Relaxed structures from a DFT study of these cases:
- an N dangling bond (backed by three Ga) with S in place of the N near the interface of Al2SiO5 on GaN(0001)
- an N dangling bond (backed by three Ga) near the interface of Al2SiO5 on GaN(0001)

They can include metastable forms and reference structures, such as a clean host or a free molecule. Learned potentials proposed many of the starting structures, and made any amorphous part.

A periodic cell (Al30Ga75H3N74O76SSi15, charge +1, net moment 1 μB), relaxed in r2SCAN:
274
Lattice="11.4785 0 0 -0.4415 11.47 0 0.5053 -0.5656 23.5528" pbc="T T T"
N 10.352 7.877 0.049
N 7.265 8.652 0.014
N 1.048 10.151 0.031
N 3.602 0.918 0.059
N 0.497 1.672 0.053
N 2.74 3.954 0.091
N 9.433 10.867 0.064
N 4.934 6.299 0.384
Ga 8.509 0.709 0.488
Ga 5.395 1.45 0.522
Ga 7.557 3.611 0.543
Ga 10.712 3.001 0.649
Ga 10.009 6.041 0.624
Ga 3.581 7.613 0.596
Ga 5.907 9.883 0.585
Ga 2.838 10.585 0.636
Ga 2.263 2.191 0.707
Ga 4.511 4.444 0.664
Ga 1.488 5.294 0.656
Ga 6.699 6.953 0.688
Ga 0.628 8.364 0.673
Ga 8.977 9.091 0.71
Ga -0.291 11.389 0.713
N 8.498 0.689 2.473
N 5.421 1.436 2.499
N 7.616 3.735 2.502
N 5.878 9.886 2.542
N 2.311 2.196 2.629
N 10.711 2.984 2.591
N 4.526 4.487 2.616
N 1.459 5.301 2.599
N 9.857 6.047 2.559
N 6.752 6.83 2.615
N 3.63 7.586 2.575
N 0.587 8.343 2.6
N 8.972 9.103 2.627
N 2.781 10.623 2.581
N -0.318 11.381 2.631
Ga 6.747 0.192 3.19
Ga 3.664 0.932 3.223
Ga 8.936 2.467 3.179
Ga 5.859 3.216 3.193
Ga 2.761 3.992 3.239
Ga 11.169 4.766 3.224
Ga 8.074 5.521 3.171
Ga 4.962 6.293 3.202
Ga 10.296 7.828 3.243
Ga 7.191 8.616 3.24
Ga 4.111 9.361 3.215
Ga 9.379 10.902 3.227
Ga 0.547 1.702 3.26
Ga 1.896 7.069 3.265
Ga 1.025 10.123 3.26
N 6.739 0.185 5.144
N 8.94 2.467 5.13
N 5.853 3.231 5.14
N 8.065 5.527 5.129
N 4.962 6.298 5.149
N 3.647 0.936 5.173
N 0.551 1.698 5.201
N 2.753 3.992 5.182
N 11.158 4.765 5.163
N 1.883 7.069 5.199
N 10.283 7.834 5.181
N 7.176 8.603 5.176
N 4.092 9.36 5.166
N 1.004 10.126 5.199
N 9.382 10.894 5.171
Ga 11.587 -0.085 5.843
Ga 8.5 0.694 5.804
Ga 5.41 1.455 5.796
Ga 2.322 2.21 5.83
Ga 10.701 2.981 5.795
Ga 7.617 3.741 5.775
Ga 4.526 4.513 5.786
Ga 1.442 5.278 5.815
Ga 9.83 6.041 5.783
Ga 6.728 6.804 5.778
Ga 3.658 7.576 5.818
Ga 0.568 8.349 5.845
Ga 8.944 9.106 5.813
Ga 5.848 9.874 5.815
Ga 2.77 10.625 5.842
N 8.503 0.692 7.749
N 5.391 1.462 7.738
N 10.703 2.981 7.741
N 7.61 3.739 7.723
N 4.51 4.516 7.733
N 9.835 6.044 7.723
N 6.713 6.804 7.726
N 11.573 -0.093 7.802
N 2.31 2.206 7.79
N 1.439 5.283 7.755
N 3.65 7.572 7.757
N 0.572 8.364 7.792
N 8.938 9.098 7.76
N 5.834 9.873 7.762
N 2.754 10.619 7.801
Ga 8.057 5.539 8.316
Ga 6.725 0.2 8.363
Ga 3.647 0.928 8.421
Ga 0.527 1.7 8.403
Ga 8.941 2.477 8.38
Ga 5.829 3.251 8.365
Ga 2.756 4.009 8.396
Ga 11.154 4.764 8.364
Ga 4.95 6.288 8.405
Ga 1.893 7.067 8.405
Ga 10.28 7.827 8.378
Ga 7.163 8.586 8.38
Ga 4.077 9.335 8.448
Ga 9.354 10.873 8.433
Ga 0.994 10.141 8.487
N 8.068 5.552 10.241
N 6.712 0.228 10.286
N 8.945 2.493 10.338
N 5.812 3.266 10.307
N 11.162 4.757 10.31
N 1.891 7.065 10.336
N 10.305 7.815 10.314
N 7.146 8.577 10.323
N 3.637 0.924 10.385
N 0.5 1.693 10.365
N 2.735 4.009 10.36
N 4.933 6.269 10.359
N 4.069 9.31 10.4
N 9.306 10.862 10.403
N 0.976 10.172 10.501
Ga 5.402 1.47 10.943
Ga 2.283 2.21 10.888
Ga 7.593 3.795 10.852
Ga 9.826 6.041 10.857
Ga 6.712 6.784 10.892
Ga 5.844 9.89 10.925
Ga 8.442 0.718 10.971
Ga 10.695 3.007 10.974
Ga 4.498 4.513 11.028
Ga 1.429 5.306 10.953
Ga 0.577 8.326 10.967
Ga 8.914 9.026 11.019
Ga 11.479 -0.065 11.053
Ga 3.637 7.531 11.12
Ga 2.81 10.606 11.119
H 9.064 8.713 12.505
O 5.963 10.347 12.643
O 7.551 3.827 12.698
O 9.773 5.668 12.701
O 6.809 6.404 12.678
O 8.339 1.077 12.841
O 5.445 1.816 12.806
O 2.222 2.08 12.753
O 1.159 5.475 12.844
O 0.926 8.194 12.796
O 11.06 0.36 12.901
O 11.091 3.152 12.881
O 4.149 4.17 12.882
O 3.54 7.102 12.899
O 3.272 10.531 12.896
Al 7.105 2.26 13.412
Al 0.593 1.763 13.501
Al 11.13 4.83 13.469
Al 8.165 5.438 13.489
Al 3.858 2.255 13.588
Al 2.1 6.7 13.771
Al 9.483 0.16 13.896
O 8.095 10.081 14.039
Si 6.411 10.068 14.129
Si 0.511 8.85 14.223
Al 6.333 7.047 14.285
Si 4.241 4.789 14.405
O 1.296 10.245 14.447
Si 2.83 10.847 14.392
O 10.458 8.94 14.54
O 8.113 7.048 14.599
O 3.438 0.949 14.705
O 5.895 8.64 14.655
O 5.511 5.621 14.845
O 8.662 4.486 14.877
Al 8.797 8.641 14.887
O 2.885 5.506 15.032
O 7.116 2.335 15.092
O 4.077 3.279 15.105
O 1.102 7.556 15.113
O 6.446 -0.306 15.215
O 0.723 1.654 15.174
O 11.154 5.213 15.246
O 9.691 0.681 15.499
O 3.499 10.288 15.839
Si 9.715 4.722 15.993
Al 0.951 0.724 16.547
Al 11.528 6.724 16.453
O 8.524 9.175 16.477
Al 3.497 2.345 16.637
Si 6.626 2.406 16.568
Al 5.525 -0.339 16.661
O 5.239 1.514 16.836
O 10.04 3.307 16.771
O 1.724 3.463 16.799
Al 2.707 4.998 16.854
O 9.676 6.076 16.933
O 0.671 10.487 16.878
Al 9.425 1.343 17.022
O 6.522 3.875 17.175
O 2.585 0.922 17.274
O 1.441 6.145 17.4
Al 2.566 10.601 17.377
O 3.87 6.57 17.463
O 6.753 6.804 17.527
O 11.09 8.076 17.492
O 7.721 1.636 17.583
Al 11.675 3.198 17.562
O 3.88 3.827 17.707
O 11.261 1.366 17.861
Si 8.105 9.698 17.894
O 6.506 10.19 17.887
Si 0.333 9.365 18.02
O 9.351 -0.303 18.236
Al 8.443 6.747 18.173
Si 5.316 6.877 18.203
O 1.982 9.008 18.19
O 4.125 10.77 18.208
Al 2.443 7.283 18.378
Al 5.427 3.997 18.495
O 11.318 4.188 18.939
O 8.376 8.418 18.878
O 4.9 8.177 19.079
Al 5.287 9.875 19.131
O 11.214 10.182 19.245
Al 10.722 0.148 19.263
O 8.817 5.341 19.284
O 5.381 5.598 19.293
Al 7.549 1.927 19.446
O 9.211 2.604 19.412
Si 9.838 4.145 19.592
O 6.1 2.901 19.675
O 2.235 6.921 20.01
O 7.41 0.362 20.242
O 10.696 0.937 20.895
O 5.492 9.993 20.933
Al 5.581 6.005 20.999
O 10.317 3.824 21.187
O 1.766 -0.349 21.291
O 1.468 2.577 21.315
O 2.457 4.706 21.329
O 9.515 7.326 21.259
O 6.41 7.495 21.278
O 3.027 9.141 21.332
O 7.704 2.502 21.36
O 0.368 8.629 21.418
O 8.136 9.818 21.356
Al 9.464 2.23 21.501
O 4.572 2.256 21.457
O 0.462 6.049 21.489
Si 2.439 6.34 21.494
Si 6.875 10.793 21.461
Si 6.092 2.928 21.576
Al 0.575 4.22 21.616
O 4.101 6.741 21.587
Al 8.015 8.104 21.641
Al 4.65 8.508 21.644
Al 0.843 1.008 21.744
O 5.891 4.526 21.729
Al 3.127 3.142 21.795
Si 10.982 7.33 21.847
Si 1.597 9.631 21.807
H 4.073 0.394 22.591
H 9.929 10.229 22.597
S 8.568 5.022 23.127
N 7.216 -0.349 23.241
N 9.501 1.909 23.403
N 2.346 6.536 23.39
N 6.282 2.643 23.463
N 11.768 4.168 23.529
N 4.677 8.779 23.533

A periodic cell (Al30Ga75H3N74O76SSi15, charge +2), relaxed in r2SCAN:
274
Lattice="11.4785 0 0 -0.4415 11.47 0 0.5053 -0.5656 23.5528" pbc="T T T"
N 10.352 7.878 0.048
N 7.263 8.65 0.017
N 1.047 10.152 0.028
N 3.603 0.919 0.056
N 0.497 1.673 0.052
N 2.74 3.956 0.093
N 9.433 10.867 0.062
N 4.933 6.295 0.376
Ga 8.511 0.71 0.483
Ga 5.395 1.45 0.517
Ga 7.56 3.609 0.54
Ga 10.712 3.001 0.645
Ga 10.011 6.043 0.622
Ga 3.586 7.608 0.566
Ga 5.907 9.888 0.575
Ga 2.837 10.586 0.628
Ga 2.263 2.189 0.702
Ga 4.507 4.453 0.665
Ga 1.485 5.294 0.652
Ga 6.682 6.956 0.683
Ga 0.628 8.366 0.669
Ga 8.978 9.091 0.705
Ga -0.291 11.39 0.708
N 8.501 0.688 2.47
N 5.422 1.435 2.496
N 7.619 3.734 2.503
N 5.881 9.886 2.537
N 2.313 2.193 2.626
N 10.713 2.983 2.59
N 4.528 4.487 2.626
N 1.459 5.297 2.598
N 9.859 6.046 2.559
N 6.752 6.827 2.622
N 3.641 7.579 2.569
N 0.591 8.341 2.597
N 8.976 9.103 2.625
N 2.784 10.62 2.576
N -0.315 11.379 2.628
Ga 6.752 0.194 3.183
Ga 3.667 0.93 3.217
Ga 8.94 2.464 3.175
Ga 5.865 3.211 3.188
Ga 2.756 3.986 3.235
Ga 11.169 4.763 3.221
Ga 8.08 5.517 3.167
Ga 4.966 6.289 3.205
Ga 10.299 7.827 3.238
Ga 7.196 8.622 3.231
Ga 4.118 9.366 3.203
Ga 9.383 10.902 3.222
Ga 0.548 1.699 3.256
Ga 1.893 7.063 3.255
Ga 1.027 10.122 3.255
N 6.742 0.182 5.139
N 8.942 2.465 5.128
N 5.854 3.229 5.138
N 8.066 5.527 5.13
N 3.649 0.932 5.168
N 0.554 1.696 5.197
N 2.757 3.989 5.178
N 11.16 4.763 5.162
N 4.965 6.295 5.152
N 1.888 7.066 5.191
N 10.287 7.832 5.179
N 7.179 8.598 5.171
N 4.094 9.354 5.157
N 1.007 10.123 5.195
N 9.384 10.891 5.167
Ga 11.59 -0.087 5.838
Ga 8.503 0.692 5.798
Ga 5.41 1.451 5.792
Ga 2.324 2.204 5.827
Ga 10.704 2.978 5.792
Ga 7.62 3.738 5.772
Ga 4.528 4.509 5.787
Ga 1.444 5.274 5.811
Ga 9.833 6.04 5.781
Ga 6.731 6.802 5.779
Ga 3.66 7.573 5.817
Ga 0.57 8.348 5.84
Ga 8.948 9.105 5.807
Ga 5.85 9.872 5.807
Ga 2.77 10.623 5.836
N 8.506 0.688 7.744
N 5.394 1.458 7.733
N 10.706 2.976 7.737
N 7.612 3.735 7.72
N 4.513 4.512 7.731
N 9.838 6.04 7.723
N 6.716 6.801 7.727
N 11.578 -0.098 7.798
N 2.314 2.201 7.787
N 1.443 5.278 7.75
N 3.652 7.567 7.754
N 0.575 8.357 7.788
N 8.941 9.093 7.757
N 5.838 9.867 7.755
N 2.758 10.614 7.794
Ga 8.06 5.533 8.318
Ga 6.729 0.197 8.358
Ga 3.651 0.923 8.419
Ga 0.531 1.695 8.401
Ga 8.945 2.474 8.378
Ga 5.832 3.246 8.365
Ga 2.76 4.003 8.397
Ga 11.158 4.757 8.363
Ga 4.952 6.282 8.407
Ga 1.896 7.059 8.405
Ga 10.282 7.823 8.374
Ga 7.165 8.583 8.377
Ga 4.08 9.329 8.445
Ga 9.359 10.872 8.426
Ga 0.999 10.136 8.485
N 8.071 5.546 10.239
N 6.715 0.222 10.28
N 8.948 2.489 10.334
N 5.814 3.262 10.305
N 11.166 4.752 10.307
N 1.894 7.058 10.333
N 10.308 7.809 10.316
N 7.15 8.572 10.322
N 3.64 0.917 10.382
N 0.503 1.687 10.36
N 2.739 4.004 10.358
N 4.936 6.263 10.358
N 4.072 9.303 10.394
N 9.31 10.858 10.396
N 0.98 10.165 10.495
Ga 5.404 1.465 10.944
Ga 2.285 2.205 10.888
Ga 7.595 3.789 10.854
Ga 9.828 6.032 10.861
Ga 6.713 6.776 10.896
Ga 5.842 9.887 10.924
Ga 8.444 0.715 10.969
Ga 10.697 3.002 10.976
Ga 4.5 4.507 11.035
Ga 1.431 5.298 10.959
Ga 0.583 8.322 10.969
Ga 8.915 9.03 11.003
Ga 11.484 -0.069 11.051
Ga 3.638 7.525 11.123
Ga 2.812 10.6 11.12
H 9.075 8.72 12.497
O 5.971 10.346 12.639
O 2.224 2.075 12.749
O 7.556 3.819 12.697
O 9.775 5.663 12.7
O 6.811 6.396 12.678
O 8.343 1.068 12.837
O 5.449 1.808 12.803
O 1.161 5.465 12.845
O 0.928 8.183 12.79
O 11.065 0.354 12.894
O 11.092 3.146 12.877
O 4.152 4.159 12.884
O 3.541 7.09 12.896
O 3.28 10.496 12.891
Al 7.109 2.252 13.414
Al 0.596 1.758 13.499
Al 11.131 4.821 13.475
Al 8.168 5.43 13.493
Al 3.859 2.244 13.59
Al 2.104 6.686 13.776
Al 9.49 0.151 13.89
O 8.1 10.066 14.028
Si 6.412 10.059 14.128
Si 0.511 8.839 14.218
Al 6.333 7.036 14.288
Si 4.244 4.776 14.41
O 1.297 10.233 14.438
Si 2.833 10.827 14.385
O 10.454 8.93 14.521
O 8.114 7.039 14.599
O 5.893 8.632 14.646
O 3.438 0.929 14.685
O 5.516 5.607 14.845
O 8.671 4.476 14.874
Al 8.8 8.628 14.895
O 2.89 5.498 15.036
O 7.123 2.328 15.093
O 4.075 3.266 15.107
O 1.101 7.546 15.108
O 6.455 -0.314 15.213
O 0.714 1.655 15.173
O 11.157 5.206 15.251
O 9.695 0.671 15.494
O 3.503 10.278 15.834
Si 9.716 4.715 15.997
Al 0.957 0.729 16.549
Al 11.527 6.719 16.453
O 8.519 9.178 16.475
Si 6.631 2.405 16.568
Al 5.526 -0.342 16.657
Al 3.503 2.351 16.655
O 5.243 1.512 16.836
O 10.041 3.302 16.779
O 1.727 3.459 16.812
Al 2.707 4.999 16.86
O 9.675 6.072 16.933
O 0.672 10.491 16.872
Al 9.43 1.339 17.02
O 6.529 3.873 17.177
O 2.593 0.922 17.269
O 1.44 6.143 17.402
Al 2.567 10.597 17.37
O 3.87 6.574 17.468
O 6.75 6.807 17.529
O 11.087 8.079 17.478
O 7.727 1.638 17.584
Al 11.676 3.198 17.575
O 3.887 3.834 17.712
O 11.263 1.366 17.863
Si 8.105 9.7 17.895
O 6.507 10.193 17.888
Si 0.332 9.366 18.011
O 9.353 -0.302 18.233
Al 8.441 6.748 18.172
Si 5.315 6.882 18.21
O 1.98 9.008 18.183
O 4.125 10.769 18.202
Al 2.441 7.286 18.375
Al 5.435 4.008 18.496
O 8.376 8.419 18.879
O 11.317 4.189 18.952
O 4.901 8.179 19.093
Al 5.285 9.879 19.129
O 11.215 10.178 19.24
Al 10.724 0.144 19.263
O 8.812 5.346 19.288
O 5.384 5.603 19.302
Al 7.549 1.93 19.441
O 9.207 2.61 19.428
Si 9.833 4.153 19.6
O 6.105 2.913 19.683
O 2.234 6.927 20.009
O 7.424 0.372 20.247
O 10.695 0.938 20.894
O 5.493 10.005 20.93
Al 5.574 6.014 21.008
O 10.309 3.834 21.198
O 1.764 -0.345 21.289
O 1.466 2.58 21.315
O 2.457 4.707 21.329
O 9.513 7.322 21.262
O 6.405 7.503 21.285
O 3.027 9.149 21.329
O 7.698 2.507 21.377
O 0.367 8.631 21.417
O 8.136 9.819 21.36
Al 9.462 2.232 21.495
O 4.572 2.259 21.461
O 0.469 6.053 21.49
Si 2.429 6.341 21.492
Si 6.878 10.797 21.459
Si 6.09 2.928 21.576
Al 0.573 4.22 21.61
O 4.091 6.748 21.586
Al 8.015 8.106 21.636
Al 4.649 8.517 21.632
Al 0.84 1.01 21.741
O 5.887 4.531 21.734
Al 3.125 3.143 21.794
Si 10.982 7.333 21.845
Si 1.595 9.635 21.801
H 4.072 0.394 22.587
H 9.931 10.229 22.595
S 8.563 5.025 23.135
N 7.217 -0.346 23.241
N 9.502 1.911 23.402
N 2.345 6.535 23.393
N 6.28 2.651 23.473
N 11.766 4.169 23.528
N 4.676 8.78 23.529

A periodic cell (Al30Ga75H3N74O76SSi15, charge +3, net moment 1 μB), relaxed in r2SCAN:
274
Lattice="11.4785 0 0 -0.4415 11.47 0 0.5053 -0.5656 23.5528" pbc="T T T"
N 7.265 8.645 0.042
N 1.043 10.147 0.033
N 3.605 0.912 0.059
N 0.499 1.666 0.058
N 2.742 3.949 0.091
N 10.347 7.872 0.051
N 9.432 10.859 0.075
N 4.935 6.292 0.391
Ga 8.51 0.701 0.494
Ga 5.398 1.442 0.516
Ga 7.56 3.606 0.547
Ga 10.011 6.037 0.627
Ga 3.58 7.605 0.599
Ga 5.904 9.879 0.595
Ga 2.834 10.581 0.635
Ga 2.267 2.186 0.704
Ga 10.717 2.997 0.652
Ga 4.512 4.436 0.661
Ga 1.49 5.289 0.655
Ga 6.7 6.942 0.702
Ga 0.625 8.359 0.672
Ga 8.982 9.085 0.726
Ga -0.292 11.384 0.717
N 8.501 0.682 2.484
N 5.423 1.43 2.499
N 7.619 3.73 2.509
N 2.315 2.191 2.63
N 10.714 2.98 2.597
N 4.529 4.48 2.617
N 1.461 5.295 2.603
N 9.859 6.044 2.569
N 6.754 6.825 2.632
N 3.631 7.58 2.581
N 0.585 8.337 2.605
N 8.975 9.098 2.647
N 5.88 9.88 2.556
N 2.781 10.618 2.585
N -0.318 11.376 2.641
Ga 6.747 0.188 3.187
Ga 3.667 0.928 3.216
Ga 8.939 2.463 3.174
Ga 5.861 3.21 3.187
Ga 2.763 3.987 3.231
Ga 11.172 4.762 3.22
Ga 8.078 5.514 3.169
Ga 4.961 6.285 3.197
Ga 10.299 7.822 3.248
Ga 7.193 8.611 3.246
Ga 4.11 9.355 3.21
Ga 9.38 10.898 3.232
Ga 0.551 1.699 3.254
Ga 1.896 7.063 3.261
Ga 1.026 10.117 3.254
N 8.943 2.464 5.134
N 5.856 3.225 5.143
N 8.07 5.521 5.138
N 6.74 0.181 5.151
N 3.65 0.931 5.174
N 0.557 1.696 5.202
N 2.756 3.988 5.181
N 11.161 4.761 5.168
N 4.964 6.291 5.151
N 1.884 7.064 5.204
N 10.285 7.831 5.205
N 7.182 8.598 5.2
N 4.093 9.354 5.169
N 1.008 10.119 5.203
N 9.384 10.888 5.194
Ga 0.122 -0.085 5.824
Ga 8.496 0.697 5.789
Ga 5.409 1.453 5.79
Ga 2.328 2.207 5.819
Ga 10.705 2.977 5.784
Ga 7.618 3.736 5.767
Ga 4.528 4.506 5.776
Ga 1.447 5.271 5.806
Ga 9.834 6.031 5.778
Ga 6.728 6.789 5.763
Ga 3.662 7.568 5.807
Ga 0.577 8.343 5.84
Ga 8.949 9.101 5.815
Ga 5.844 9.874 5.802
Ga 2.773 10.622 5.829
N 5.393 1.456 7.742
N 10.707 2.977 7.741
N 7.611 3.737 7.726
N 4.514 4.509 7.73
N 9.84 6.036 7.738
N 6.712 6.788 7.726
N 11.591 -0.089 7.8
N 8.496 0.7 7.752
N 2.319 2.202 7.79
N 1.444 5.275 7.754
N 3.657 7.563 7.755
N 0.58 8.358 7.809
N 8.943 9.095 7.825
N 5.827 9.872 7.769
N 2.754 10.615 7.798
Ga 8.058 5.529 8.313
Ga 10.31 7.796 8.348
Ga 7.123 8.564 8.321
Ga 6.719 0.199 8.356
Ga 3.648 0.922 8.414
Ga 0.541 1.708 8.389
Ga 8.947 2.488 8.368
Ga 5.829 3.246 8.355
Ga 2.763 4.003 8.386
Ga 11.167 4.752 8.358
Ga 4.947 6.272 8.399
Ga 1.908 7.049 8.395
Ga 4.061 9.325 8.431
Ga 9.374 10.922 8.365
Ga 1.006 10.142 8.48
N 8.072 5.547 10.245
N 6.71 0.215 10.298
N 8.954 2.495 10.337
N 5.815 3.26 10.305
N 11.167 4.76 10.312
N 1.899 7.051 10.328
N 7.133 8.56 10.332
N 3.639 0.91 10.388
N 0.508 1.697 10.358
N 2.743 4.006 10.354
N 4.942 6.258 10.362
N 10.304 7.816 10.39
N 4.059 9.293 10.393
N 9.324 10.895 10.413
Ga 8.921 9.064 10.548
N 0.986 10.171 10.509
Ga 7.591 3.785 10.842
Ga 5.394 1.476 10.933
Ga 2.295 2.212 10.876
Ga 9.822 6.006 10.874
Ga 6.707 6.746 10.906
Ga 5.807 9.89 10.88
Ga 11.521 -0.048 11.05
Ga 8.431 0.746 10.953
Ga 10.707 3.008 10.974
Ga 4.497 4.501 11.033
Ga 1.438 5.294 10.955
Ga 0.624 8.327 10.967
Ga 3.643 7.511 11.124
Ga 2.822 10.6 11.137
O 6.089 10.158 12.632
O 2.237 2.089 12.74
O 7.553 3.812 12.692
O 9.781 5.671 12.719
O 6.856 6.432 12.7
O 8.328 1.048 12.839
O 5.454 1.773 12.804
O 1.177 5.454 12.846
O 1.016 8.162 12.767
O 11.083 0.388 12.894
O 11.092 3.15 12.883
O 4.17 4.136 12.889
O 3.586 7.063 12.899
H 8.024 9.784 12.937
O 3.349 10.464 12.909
Al 7.093 2.252 13.415
Al 0.634 1.79 13.505
Al 11.147 4.825 13.481
Al 8.174 5.394 13.492
Al 3.865 2.231 13.592
Al 2.14 6.665 13.77
Al 9.554 0.29 13.891
O 8.156 9.985 13.88
Si 0.546 8.807 14.177
Si 6.271 9.987 14.18
Al 6.341 6.995 14.329
O 10.452 8.879 14.328
Si 4.255 4.748 14.417
O 1.304 10.209 14.411
Si 2.839 10.811 14.388
O 8.124 7.037 14.634
O 3.415 0.913 14.664
O 5.848 8.572 14.74
O 5.547 5.553 14.844
O 8.676 4.466 14.882
O 2.913 5.489 15.041
Al 8.898 8.545 14.963
O 7.113 2.32 15.089
O 4.076 3.242 15.113
O 1.105 7.524 15.083
O 6.473 -0.331 15.214
O 0.688 1.647 15.175
O 11.163 5.201 15.254
O 9.625 0.672 15.516
O 3.522 10.28 15.836
Si 9.724 4.704 16.005
O 8.465 9.404 16.335
Al 11.553 6.699 16.444
Al 0.993 0.768 16.569
Si 6.641 2.412 16.573
Al 5.552 -0.333 16.702
Al 3.527 2.367 16.688
O 5.256 1.509 16.83
O 10.056 3.292 16.777
O 1.736 3.464 16.826
O 0.702 10.522 16.848
Al 2.723 5.008 16.883
O 9.676 6.066 16.933
Al 9.44 1.363 17.053
O 6.533 3.883 17.168
O 2.624 0.936 17.279
O 11.062 8.136 17.322
O 1.448 6.156 17.412
Al 2.58 10.602 17.376
O 3.875 6.563 17.465
O 6.754 6.8 17.503
O 7.722 1.634 17.581
Al 11.687 3.207 17.599
O 3.905 3.842 17.721
Si 8.107 9.752 17.837
O 11.286 1.372 17.872
O 6.496 10.212 17.866
Si 0.329 9.373 17.954
O 9.357 -0.274 18.231
Al 8.432 6.714 18.178
Si 5.324 6.88 18.201
O 1.967 8.997 18.153
O 4.127 10.772 18.22
Al 2.462 7.292 18.393
Al 5.458 4.011 18.508
O 8.431 8.433 18.725
O 11.308 4.212 18.95
O 4.908 8.189 19.055
Al 5.295 9.887 19.149
O 11.2 10.153 19.195
Al 10.734 0.135 19.274
O 8.8 5.327 19.289
O 5.404 5.611 19.297
O 9.216 2.595 19.392
Al 7.555 1.912 19.459
Si 9.828 4.137 19.605
O 6.113 2.898 19.673
O 2.236 6.924 20.016
O 7.391 0.333 20.223
O 10.696 0.925 20.9
O 5.483 9.984 20.946
Al 5.589 6.003 21.012
O 10.309 3.81 21.193
O 1.751 -0.359 21.277
O 1.465 2.574 21.314
O 2.455 4.704 21.329
O 9.504 7.326 21.254
O 6.415 7.496 21.282
O 3.021 9.134 21.338
O 8.129 9.795 21.341
O 7.71 2.47 21.355
O 0.356 8.627 21.418
Al 9.47 2.216 21.522
O 4.576 2.259 21.455
O 0.455 6.045 21.49
Si 2.439 6.337 21.5
Si 6.875 10.778 21.462
Si 6.099 2.921 21.579
Al 0.573 4.218 21.62
O 4.103 6.736 21.59
Al 0.847 1.003 21.748
O 5.913 4.522 21.727
Al 8.011 8.092 21.69
Al 4.642 8.506 21.661
Al 3.128 3.139 21.793
Si 10.973 7.327 21.846
Si 1.588 9.625 21.806
H 4.075 0.387 22.59
H 9.932 10.217 22.608
S 8.568 5.018 23.135
N 7.222 -0.359 23.242
N 9.504 1.902 23.416
N 2.346 6.532 23.394
N 6.288 2.637 23.463
N 11.768 4.163 23.534
N 4.675 8.774 23.546
